Relaxed crystal structures

AuSnO(BO3) (Cmcm), relaxed in r2SCAN+rVV10:
{"group": "Cmcm", "cell": {"a": 3.2, "b": 16.378, "c": 7.207}, "sites": [["Au", "4c", 0, 0.1794, 0.25], ["Sn", "4a", 0, 0, 0], ["B", "4c", 0, 0.377, 0.25], ["O", "4c", 0, 0.0544, 0.25], ["O", "4c", 0, 0.2994, 0.25], ["O", "8f", 0, 0.4261, 0.084]]}

AuSnO(BO3) (P-1), relaxed in r2SCAN+rVV10:
{"group": "P-1", "cell": {"a": 6.498, "b": 3.204, "c": 9.559, "alpha": 77.35, "beta": 84.12, "gamma": 88.54}, "sites": [["Sn", "1a", 0, 0, 0], ["Sn", "1e", 0.5, 0.5, 0], ["Au", "1b", 0, 0, 0.5], ["Au", "1f", 0.5, 0, 0.5], ["B", "2i", 0.2526, 0.9077, 0.2423], ["O", "2i", 0.2052, 0.5218, 0.9555], ["O", "2i", 0.067, 0.837, 0.2038], ["O", "2i", 0.4358, 0.9139, 0.1439], ["O", "2i", 0.2719, 1.0199, 0.3696]]}

AuSnO(BO3) (P21), relaxed in r2SCAN+rVV10:
{"group": "P2_1", "cell": {"a": 3.267, "b": 4.564, "c": 22.781, "beta": 88.98}, "sites": [["Sn", "2a", 0.244, 0, 0.0529], ["Sn", "2a", 0.7342, 0.4927, 0.1579], ["O", "2a", 0.7479, 0.1941, 0.012], ["O", "2a", 0.7414, 0.8121, 0.0948], ["O", "2a", 0.2314, 0.323, 0.1153], ["O", "2a", 0.2607, 0.7189, 0.1994], ["O", "2a", 0.6612, 0.162, 0.2148], ["B", "2a", 0.3825, 0.9619, 0.2345], ["O", "2a", 0.2685, 0.9587, 0.2922], ["Au", "2a", 0.5095, 0.2036, 0.3588], ["Au", "2a", 0.0011, 0.6987, 0.3571], ["O", "2a", 0.7227, 0.4597, 0.4269], ["B", "2a", 0.9165, 0.363, 0.476], ["O", "2a", 0.9423, 0.0627, 0.4839]]}

AuSnO(BO3) (P1), relaxed in r2SCAN+rVV10:
{"group": "P1", "cell": {"a": 3.264, "b": 4.57, "c": 56.636, "alpha": 89.85, "beta": 89.95, "gamma": 90.86}, "sites": [["Sn", "1a", 0.246, 0, 0.0214], ["Sn", "1a", 0.7489, 0.4909, 0.0636], ["O", "1a", 0.747, 0.1971, 0.0053], ["O", "1a", 0.7469, 0.8103, 0.0383], ["O", "1a", 0.2393, 0.3202, 0.0467], ["O", "1a", 0.28, 0.7153, 0.0803], ["O", "1a", 0.6835, 0.1611, 0.0867], ["B", "1a", 0.4058, 0.9582, 0.0945], ["O", "1a", 0.296, 0.9528, 0.1177], ["Au", "1a", 0.5444, 0.1964, 0.1446], ["Au", "1a", 0.0361, 0.6918, 0.1438], ["O", "1a", 0.7654, 0.4521, 0.172], ["B", "1a", 0.9666, 0.3572, 0.1918], ["O", "1a", 0.9936, 0.0575, 0.1949], ["O", "1a", 0.1125, 0.5583, 0.2079], ["B", "1a", 0.1386, 0.8584, 0.2111], ["O", "1a", 0.3338, 0.9563, 0.231], ["Au", "1a", 0.5523, 0.7013, 0.2585], ["Au", "1a", 0.0522, 0.2014, 0.2585], ["O", "1a", 0.7707, 0.4463, 0.286], ["B", "1a", 0.966, 0.5443, 0.3059], ["O", "1a", -0.0078, 0.8444, 0.3091], ["O", "1a", 0.1106, 0.3453, 0.322], ["B", "1a", 0.1376, 0.0455, 0.3252], ["O", "1a", 0.3366, 0.9501, 0.345], ["Au", "1a", 0.5527, 0.2046, 0.3727], ["Au", "1a", 0.0527, 0.7045, 0.3727], ["O", "1a", 0.7688, 0.459, 0.4004], ["B", "1a", -0.0322, 0.3636, 0.4202], ["O", "1a", -0.0052, 0.0638, 0.4234], ["O", "1a", 0.1132, 0.5647, 0.4363], ["B", "1a", 0.1395, 0.8648, 0.4396], ["O", "1a", 0.3348, 0.9628, 0.4594], ["Au", "1a", 0.5531, 0.7078, 0.4869], ["Au", "1a", 0.0531, 0.2078, 0.4869], ["O", "1a", 0.7716, 0.4529, 0.5144], ["B", "1a", -0.0332, 0.5508, 0.5343], ["O", "1a", -0.0076, 0.8509, 0.5376], ["O", "1a", 0.1122, 0.3518, 0.5505], ["B", "1a", 0.1381, 0.0521, 0.5537], ["O", "1a", 0.3379, 0.9572, 0.5734], ["Au", "1a", 0.5576, 0.2107, 0.6014], ["Au", "1a", 0.066, 0.7146, 0.6009], ["O", "1a", 0.8046, 0.4697, 0.6277], ["B", "1a", 0.9131, 0.4729, 0.6509], ["O", "1a", 0.1905, 0.6751, 0.6587], ["O", "1a", 0.7866, 0.2289, 0.665], ["Sn", "1a", 0.2549, 1.0036, 0.6818], ["O", "1a", 0.7449, 0.8318, 0.6987], ["O", "1a", 0.2521, 0.3215, 0.7071], ["Sn", "1a", 0.7507, 0.5099, 0.724], ["O", "1a", 0.2513, 0.706, 0.7401], ["O", "1a", 0.7519, 0.2052, 0.7502], ["Sn", "1a", 0.2497, 0.0074, 0.7665], ["O", "1a", 0.7474, 0.8077, 0.7824], ["O", "1a", 0.2472, 0.3081, 0.7929], ["Sn", "1a", 0.7488, 0.5066, 0.809], ["O", "1a", 0.2505, 0.7061, 0.8249], ["O", "1a", 0.7503, 0.2053, 0.8355], ["Sn", "1a", 0.2482, 0.0049, 0.8515], ["O", "1a", 0.746, 0.8043, 0.8674], ["O", "1a", 0.2458, 0.3039, 0.878], ["Sn", "1a", 0.7475, 0.5035, 0.8939], ["O", "1a", 0.2491, 0.7028, 0.9099], ["O", "1a", 0.7489, 0.2029, 0.9205], ["Sn", "1a", 0.2467, 0.0023, 0.9364], ["O", "1a", 0.7446, 0.8028, 0.9525], ["O", "1a", 0.2444, 0.3017, 0.963], ["Sn", "1a", 0.7462, 0.5003, 0.9789], ["O", "1a", 0.248, 0.6971, 0.9952]]}

AuSnO(BO3) (P1), relaxed in r2SCAN+rVV10:
{"group": "P1", "cell": {"a": 3.227, "b": 4.519, "c": 57.24, "alpha": 90.92, "beta": 90.11, "gamma": 90.57}, "sites": [["Sn", "1a", 0.25, 0, 0.0211], ["Sn", "1a", 0.7551, 0.5019, 0.0635], ["O", "1a", 0.7498, 0.1978, 0.005], ["O", "1a", 0.7513, 0.8078, 0.0374], ["O", "1a", 0.2454, 0.3216, 0.0466], ["O", "1a", 0.2791, 0.7383, 0.0791], ["O", "1a", 0.6875, 0.18, 0.0869], ["B", "1a", 0.405, 0.9782, 0.0944], ["O", "1a", 0.2959, 0.9605, 0.1172], ["B", "1a", 0.5027, 0.8728, 0.1369], ["O", "1a", 0.5365, 0.5706, 0.1394], ["O", "1a", 0.6482, 0.0749, 0.153], ["B", "1a", 0.6766, 0.3776, 0.1559], ["O", "1a", 0.8439, 0.4936, 0.176], ["B", "1a", 0.0114, 0.3886, 0.1963], ["O", "1a", 0.034, 0.0876, 0.1991], ["O", "1a", 0.1569, 0.5914, 0.2124], ["B", "1a", 0.1795, 0.8939, 0.2154], ["O", "1a", 0.3468, 1.01, 0.2356], ["B", "1a", 0.5157, 0.9053, 0.2558], ["O", "1a", 0.5386, 0.6043, 0.2587], ["O", "1a", 0.6617, 0.1081, 0.2719], ["B", "1a", 0.6836, 0.4105, 0.275], ["O", "1a", -0.1511, 0.5264, 0.2952], ["B", "1a", 0.0181, 0.4196, 0.3154], ["O", "1a", 0.0479, 0.1184, 0.3178], ["O", "1a", 0.1571, 0.6217, 0.3318], ["B", "1a", 0.1933, 0.9249, 0.3341], ["O", "1a", 0.4065, 1.038, 0.3529], ["B", "1a", 0.4304, 1.0085, 0.3766], ["O", "1a", 0.2455, 0.7731, 0.3869], ["O", "1a", 0.6495, 0.2274, 0.388], ["Au", "1a", 0.2381, 0.7164, 0.4222], ["Au", "1a", 0.7366, 0.2155, 0.423], ["Au", "1a", 0.7369, 0.8618, 0.4635], ["Au", "1a", 0.2329, 0.3642, 0.4627], ["Au", "1a", 0.2364, -0.0066, 0.504], ["Au", "1a", 0.7361, 0.494, 0.5043], ["Au", "1a", 0.7361, 0.1377, 0.5439], ["Au", "1a", 0.2368, 0.6333, 0.5458], ["O", "1a", 0.7388, 0.0841, 0.5808], ["Au", "1a", 0.2365, -0.1365, 0.5939], ["O", "1a", 0.7347, 0.6732, 0.6093], ["O", "1a", 0.233, 0.2109, 0.6244], ["Au", "1a", 0.735, 0.4215, 0.638], ["O", "1a", 0.2365, 0.6442, 0.6518], ["O", "1a", 0.7374, 0.1458, 0.6659], ["Sn", "1a", 0.236, -0.0682, 0.6802], ["O", "1a", 0.7349, 0.7234, 0.6953], ["O", "1a", 0.2356, 0.2264, 0.7075], ["Sn", "1a", 0.7376, 0.4389, 0.7228], ["O", "1a", 0.2397, 0.6515, 0.7381], ["O", "1a", 0.7402, 0.1522, 0.7499], ["Sn", "1a", 0.2393, -0.0518, 0.7654], ["O", "1a", 0.7384, 0.7439, 0.7809], ["O", "1a", 0.2388, 0.2476, 0.7924], ["Sn", "1a", 0.7409, 0.4567, 0.808], ["O", "1a", 0.243, 0.6664, 0.8235], ["O", "1a", 0.7434, 0.1675, 0.8349], ["Sn", "1a", 0.2426, -0.0348, 0.8506], ["O", "1a", 0.7417, 0.7622, 0.8662], ["O", "1a", 0.2422, 0.2657, 0.8775], ["Sn", "1a", 0.7442, 0.4739, 0.8933], ["O", "1a", 0.2463, 0.6829, 0.9088], ["O", "1a", 0.7468, 0.1838, 0.9201], ["Sn", "1a", 0.246, -0.0175, 0.9359], ["O", "1a", 0.7451, 0.7805, 0.9515], ["O", "1a", 0.2455, 0.2842, 0.9626], ["Sn", "1a", 0.7476, 0.4909, 0.9785], ["O", "1a", 0.2499, 0.6976, 0.9943]]}

AuSnO(BO3) (P1), relaxed in r2SCAN+rVV10:
{"group": "P1", "cell": {"a": 3.222, "b": 4.498, "c": 63.501, "alpha": 88.78, "beta": 90.23, "gamma": 89.54}, "sites": [["O", "1a", 0.75, 0.205, 0.0051], ["Sn", "1a", 0.2525, -0.0054, 0.0191], ["O", "1a", 0.755, 0.7863, 0.0336], ["O", "1a", 0.2553, 0.2825, 0.0435], ["Sn", "1a", 0.7561, 0.482, 0.0577], ["O", "1a", 0.2584, 0.6728, 0.0726], ["O", "1a", 0.753, 0.1612, 0.0811], ["Sn", "1a", 0.2626, -0.0228, 0.0961], ["O", "1a", 0.7876, 0.7376, 0.1103], ["O", "1a", 0.1961, 0.2937, 0.1177], ["B", "1a", 0.9147, 0.498, 0.1241], ["O", "1a", 0.8078, 0.517, 0.1448], ["B", "1a", 1.0159, 0.6054, 0.1624], ["O", "1a", 0.0497, 0.9088, 0.1648], ["O", "1a", 0.1631, 0.4041, 0.1772], ["B", "1a", 0.1911, 0.1005, 0.1795], ["O", "1a", 0.3586, -0.0179, 0.1978], ["B", "1a", 0.5267, 0.0876, 0.216], ["O", "1a", 0.5486, 0.3897, 0.2187], ["O", "1a", 0.6743, 0.8856, 0.2308], ["B", "1a", 0.696, 0.582, 0.2333], ["O", "1a", 0.8632, 0.4637, 0.2516], ["B", "1a", 0.0326, 0.5692, 0.2697], ["O", "1a", 0.0551, 0.8713, 0.2723], ["O", "1a", 0.1805, 0.3671, 0.2845], ["B", "1a", 0.2023, 0.0636, 0.287], ["O", "1a", 0.3697, -0.0547, 0.3053], ["B", "1a", 0.5394, 0.0508, 0.3234], ["O", "1a", 0.5616, 0.3529, 0.326], ["O", "1a", 0.6879, 0.8487, 0.3381], ["B", "1a", 0.7091, 0.5452, 0.3406], ["O", "1a", 0.8764, 0.4268, 0.3589], ["B", "1a", 0.0443, 0.532, 0.377], ["O", "1a", 0.074, 0.834, 0.3797], ["O", "1a", 0.1824, 0.3305, 0.3921], ["B", "1a", 0.1522, 0.0263, 0.3958], ["O", "1a", 0.1923, -0.0663, 0.4164], ["Au", "1a", 0.6972, 0.6968, 0.4302], ["O", "1a", 0.2003, 0.4825, 0.443], ["Au", "1a", 0.2028, 0.4337, 0.4772], ["Au", "1a", 0.7028, -0.0648, 0.4768], ["Au", "1a", 0.7069, 0.3428, 0.5135], ["Au", "1a", 0.2069, 0.8425, 0.5139], ["Au", "1a", 0.2113, 0.2387, 0.5504], ["Au", "1a", 0.7116, 0.7396, 0.5515], ["Au", "1a", 0.7131, 0.3484, 0.5869], ["Au", "1a", 0.2129, 0.8443, 0.5889], ["O", "1a", 0.714, 0.2815, 0.6201], ["Au", "1a", 0.2174, 1.0588, 0.6325], ["O", "1a", 0.7205, 0.8665, 0.6468], ["O", "1a", 0.224, 0.3939, 0.6602], ["Au", "1a", 0.7233, 0.5984, 0.6726], ["O", "1a", 0.2232, 0.8143, 0.6852], ["O", "1a", 0.7241, 0.3113, 0.698], ["Sn", "1a", 0.2267, 0.0886, 0.7107], ["O", "1a", 0.7291, 0.8726, 0.7245], ["O", "1a", 0.2299, 0.3674, 0.7357], ["Sn", "1a", 0.7298, 0.575, 0.7492], ["O", "1a", 0.2297, 0.7805, 0.7632], ["O", "1a", 0.7307, 0.2781, 0.774], ["Sn", "1a", 0.2331, 0.0644, 0.7878], ["O", "1a", 0.7355, 0.8523, 0.8019], ["O", "1a", 0.2363, 0.348, 0.8125], ["Sn", "1a", 0.7362, 0.5523, 0.8264], ["O", "1a", 0.2362, 0.7551, 0.8405], ["O", "1a", 0.7371, 0.2532, 0.851], ["Sn", "1a", 0.2395, 0.041, 0.8649], ["O", "1a", 0.7419, 0.8299, 0.8791], ["O", "1a", 0.2428, 0.3254, 0.8895], ["Sn", "1a", 0.7427, 0.529, 0.9035], ["O", "1a", 0.2427, 0.7313, 0.9177], ["O", "1a", 0.7436, 0.2295, 0.9281], ["Sn", "1a", 0.246, 0.0177, 0.942], ["O", "1a", 0.7484, 0.8071, 0.9562], ["O", "1a", 0.2492, 0.3027, 0.9666], ["Sn", "1a", 0.7491, 0.5056, 0.9806], ["O", "1a", 0.2492, 0.7069, 0.9949]]}

AuSnO(BO3) (Pnma), relaxed in r2SCAN+rVV10:
{"group": "Pnma", "cell": {"a": 7.165, "b": 6.251, "c": 8.186}, "sites": [["Sn", "4a", 0, 0, 0], ["Au", "4b", 0, 0, 0.5], ["B", "4c", 0.3008, 0.25, 0.1976], ["O", "4c", 0.0485, 0.25, 0.8615], ["O", "4c", 0.8877, 0.25, 0.1524], ["O", "8d", 0.2567, 0.0551, 0.1269]]}

AuSnO(BO3) (P-1), relaxed in r2SCAN+rVV10:
{"group": "P-1", "cell": {"a": 6.485, "b": 3.198, "c": 8.549, "alpha": 82.91, "beta": 87.61, "gamma": 88.63}, "sites": [["Sn", "1a", 0, 0, 0], ["Sn", "1e", 0.5, 0.5, 0], ["Au", "2i", 0.8519, -0.1707, 0.4122], ["B", "2i", 0.2815, 0.9944, 0.2737], ["O", "2i", 0.1969, 0.51, 0.9501], ["O", "2i", 0.0842, 0.8919, 0.2308], ["O", "2i", 0.4383, 0.9567, 0.1492], ["O", "2i", 0.3377, 1.1812, 0.3929]]}

AuBO2 (P21/c), no spin, relaxed in r2SCAN+rVV10:
{"group": "P2_1/c", "cell": {"a": 3.875, "b": 4.384, "c": 12.267, "beta": 90.09}, "sites": [["Au", "2a", 0, 0, 0], ["Au", "2d", 0.5, 0, 0.5], ["O", "4e", 0.2351, 0.7437, 0.1186], ["B", "4e", 0.4146, 0.8556, 0.2061], ["O", "4e", 0.4174, 0.1652, 0.2227]]}

AuSnO(BO3) (P21/c), relaxed in r2SCAN+rVV10:
{"group": "P2_1/c", "cell": {"a": 10.71, "b": 11.179, "c": 5.36, "beta": 100.18}, "sites": [["Au", "4e", 0.0128, 0.1913, 0.2216], ["Au", "4e", 0.0167, 0.0571, 0.7398], ["Sn", "4e", 0.2812, 0.6672, 0.7097], ["Sn", "4e", 0.4994, 0.0809, 0.2379], ["B", "4e", 0.2542, 0.0739, 0.4809], ["B", "4e", 0.2754, 0.1999, 0.8708], ["O", "4e", 0.178, 0.6989, 0.3608], ["O", "4e", 0.1865, 0.5258, 0.8415], ["O", "4e", 0.2102, 0.1893, 0.3311], ["O", "4e", 0.2185, 0.0988, 0.736], ["O", "4e", 0.3833, 0.1996, 0.0351], ["O", "4e", 0.3839, 0.6974, 0.0639], ["O", "4e", 0.3898, 0.0527, 0.5151], ["O", "4e", 0.4008, 0.5585, 0.5539]]}
